Relaxed surfaces of CoB (Pnma)

Miller indices refer to the conventional cell with roughly a = 5.2 Å, b = 3.0 Å, c = 3.9 Å. A slab's termination, or an adsorbate's site, needn't be the most stable one. Unless it was free, the lattice is the bulk crystal's, which may come from another functional.

A (210) slab with H added as an adsorbate (B40Co40H), relaxed in r2SCAN with the first 40 atoms held:
81
Lattice="7.763 0 0 0 7.9513 0 0 0 22.5781" pbc="T T F"
B 3.363 1.164 5.85
B 7.245 1.164 5.85
B 2.459 5.14 5.85
B 6.34 5.14 5.85
Co 3.352 3.241 6.028
Co 7.234 3.241 6.028
Co 2.47 7.217 6.028
Co 6.351 7.217 6.028
B 1.438 3.731 6.33
B 5.319 3.731 6.33
B 0.503 7.706 6.33
B 4.385 7.706 6.33
Co 1.444 1.606 6.35
Co 5.325 1.606 6.35
Co 0.497 5.581 6.35
Co 4.379 5.581 6.35
B 2.417 2.823 7.714
B 6.298 2.823 7.714
B 3.406 6.798 7.714
B 7.287 6.798 7.714
Co 3.376 0.935 7.886
Co 7.257 0.935 7.886
Co 2.446 4.911 7.886
Co 6.328 4.911 7.886
Co 0.507 3.298 8.294
Co 4.388 3.298 8.294
Co 1.434 7.274 8.294
Co 5.316 7.274 8.294
B 1.443 1.423 8.425
B 5.325 1.423 8.425
B 0.497 5.398 8.425
B 4.379 5.398 8.425
B 2.419 0.488 9.691
B 6.3 0.488 9.691
B 3.403 4.463 9.691
B 7.285 4.463 9.691
Co 2.428 2.595 9.82
Co 6.31 2.595 9.82
Co 3.394 6.571 9.82
Co 7.275 6.571 9.82
Co 0.488 0.967 10.259
Co 4.369 0.967 10.258
Co 1.452 4.939 10.257
Co 5.334 4.942 10.258
B 0.481 3.072 10.389
B 4.36 3.074 10.388
B 1.461 7.049 10.386
B 5.345 7.051 10.386
B 2.436 6.118 11.645
B 6.324 6.117 11.65
B 3.38 2.137 11.65
B 7.268 2.14 11.657
Co 2.445 0.266 11.782
Co 6.331 0.269 11.784
Co 3.377 4.245 11.781
Co 7.256 4.233 11.784
Co 1.445 2.622 12.208
Co 5.305 2.624 12.202
Co 0.503 6.611 12.193
Co 4.392 6.602 12.181
B 0.482 0.745 12.372
B 4.355 0.74 12.367
B 1.464 4.721 12.359
B 5.348 4.718 12.365
Co 7.264 1.966 13.731
B 2.444 3.836 13.725
Co 2.439 5.942 13.72
Co 6.324 5.938 13.727
B 3.397 7.761 13.713
B 7.262 7.787 13.745
Co 3.401 1.96 13.756
B 6.325 3.819 13.757
Co 5.306 0.32 14.05
Co 1.413 0.313 14.087
Co 0.523 4.323 14.05
Co 4.411 4.313 14.051
B 5.309 2.412 14.239
B 0.525 6.39 14.239
B 4.405 6.374 14.228
B 1.411 2.465 14.26
H 2.156 1.597 14.995

A (210) slab with H added as an adsorbate (B40Co40H), relaxed in r2SCAN with the first 40 atoms held:
81
Lattice="7.763 0 0 0 7.9513 0 0 0 22.5781" pbc="T T F"
B 3.363 1.164 5.85
B 7.245 1.164 5.85
B 2.459 5.14 5.85
B 6.34 5.14 5.85
Co 3.352 3.241 6.028
Co 7.234 3.241 6.028
Co 2.47 7.217 6.028
Co 6.351 7.217 6.028
B 1.438 3.731 6.33
B 5.319 3.731 6.33
B 0.503 7.706 6.33
B 4.385 7.706 6.33
Co 1.444 1.606 6.35
Co 5.325 1.606 6.35
Co 0.497 5.581 6.35
Co 4.379 5.581 6.35
B 2.417 2.823 7.714
B 6.298 2.823 7.714
B 3.406 6.798 7.714
B 7.287 6.798 7.714
Co 3.376 0.935 7.886
Co 7.257 0.935 7.886
Co 2.446 4.911 7.886
Co 6.328 4.911 7.886
Co 0.507 3.298 8.294
Co 4.388 3.298 8.294
Co 1.434 7.274 8.294
Co 5.316 7.274 8.294
B 1.443 1.423 8.425
B 5.325 1.423 8.425
B 0.497 5.398 8.425
B 4.379 5.398 8.425
B 2.419 0.488 9.691
B 6.3 0.488 9.691
B 3.403 4.463 9.691
B 7.285 4.463 9.691
Co 2.428 2.595 9.82
Co 6.31 2.595 9.82
Co 3.394 6.571 9.82
Co 7.275 6.571 9.82
Co 0.489 0.968 10.258
Co 4.367 0.966 10.258
Co 1.454 4.944 10.26
Co 5.335 4.942 10.26
B 0.481 3.074 10.388
B 4.36 3.073 10.386
B 5.344 7.046 10.384
B 1.458 7.051 10.397
B 3.382 2.142 11.653
B 7.268 2.143 11.653
B 2.438 6.118 11.656
B 6.322 6.115 11.658
Co 2.439 0.27 11.792
Co 6.325 0.27 11.767
Co 3.376 4.237 11.782
Co 7.258 4.238 11.78
Co 1.435 2.629 12.203
Co 5.317 2.628 12.189
Co 0.502 6.596 12.216
Co 4.389 6.607 12.184
B 0.474 0.735 12.362
B 4.355 0.743 12.358
B 1.469 4.715 12.365
B 5.347 4.715 12.366
Co 3.384 1.955 13.726
Co 7.268 1.963 13.723
B 6.327 3.807 13.75
Co 2.456 5.929 13.719
Co 6.317 5.931 13.738
B 3.393 7.787 13.732
B 7.235 7.797 13.666
B 2.447 3.807 13.76
Co 5.299 0.329 14.04
Co 0.53 4.295 14.047
Co 1.426 0.314 14.095
Co 4.418 4.291 14.056
B 1.426 2.397 14.248
B 5.305 2.401 14.229
B 4.412 6.371 14.225
B 0.51 6.406 14.309
H 1.074 7.139 15.277

A (210) slab with Cl added as an adsorbate (B40ClCo40), relaxed in r2SCAN with the first 40 atoms held:
81
Lattice="7.763 0 0 0 7.9513 0 0 0 22.5781" pbc="T T F"
B 3.363 1.164 5.85
B 7.245 1.164 5.85
B 2.459 5.14 5.85
B 6.34 5.14 5.85
Co 3.352 3.241 6.028
Co 7.234 3.241 6.028
Co 2.47 7.217 6.028
Co 6.351 7.217 6.028
B 1.438 3.731 6.33
B 5.319 3.731 6.33
B 0.503 7.706 6.33
B 4.385 7.706 6.33
Co 1.444 1.606 6.35
Co 5.325 1.606 6.35
Co 0.497 5.581 6.35
Co 4.379 5.581 6.35
B 2.417 2.823 7.714
B 6.298 2.823 7.714
B 3.406 6.798 7.714
B 7.287 6.798 7.714
Co 3.376 0.935 7.886
Co 7.257 0.935 7.886
Co 2.446 4.911 7.886
Co 6.328 4.911 7.886
Co 0.507 3.298 8.294
Co 4.388 3.298 8.294
Co 1.434 7.274 8.294
Co 5.316 7.274 8.294
B 1.443 1.423 8.425
B 5.325 1.423 8.425
B 0.497 5.398 8.425
B 4.379 5.398 8.425
B 2.419 0.488 9.691
B 6.3 0.488 9.691
B 3.403 4.463 9.691
B 7.285 4.463 9.691
Co 2.428 2.595 9.82
Co 6.31 2.595 9.82
Co 3.394 6.571 9.82
Co 7.275 6.571 9.82
Co 0.489 0.964 10.259
Co 4.367 0.97 10.258
Co 1.457 4.942 10.259
Co 5.335 4.943 10.259
B 0.479 3.07 10.383
B 4.36 3.076 10.391
B 1.465 7.049 10.384
B 5.333 7.05 10.4
B 6.318 6.12 11.65
B 3.388 2.14 11.652
B 7.263 2.139 11.652
B 2.442 6.115 11.657
Co 2.453 0.262 11.787
Co 6.32 0.267 11.776
Co 3.378 4.238 11.792
Co 7.261 4.235 11.772
Co 1.435 2.616 12.183
Co 5.317 2.641 12.213
Co 0.503 6.618 12.165
Co 4.385 6.584 12.24
B 0.473 0.74 12.365
B 4.354 0.733 12.363
B 1.463 4.712 12.351
B 5.356 4.719 12.354
Co 3.383 1.955 13.727
Co 7.268 1.963 13.731
B 2.431 3.796 13.718
B 6.341 3.806 13.732
Co 2.413 5.933 13.707
Co 6.336 5.946 13.697
B 7.268 7.793 13.737
B 3.371 7.8 13.755
Co 5.302 0.346 14.042
Co 0.523 4.308 14.032
Co 1.411 0.332 14.06
Co 4.413 4.281 14.076
B 1.421 2.408 14.231
B 5.311 2.407 14.245
B 0.516 6.381 14.214
B 4.404 6.466 14.38
Cl 4.368 5.555 16.04
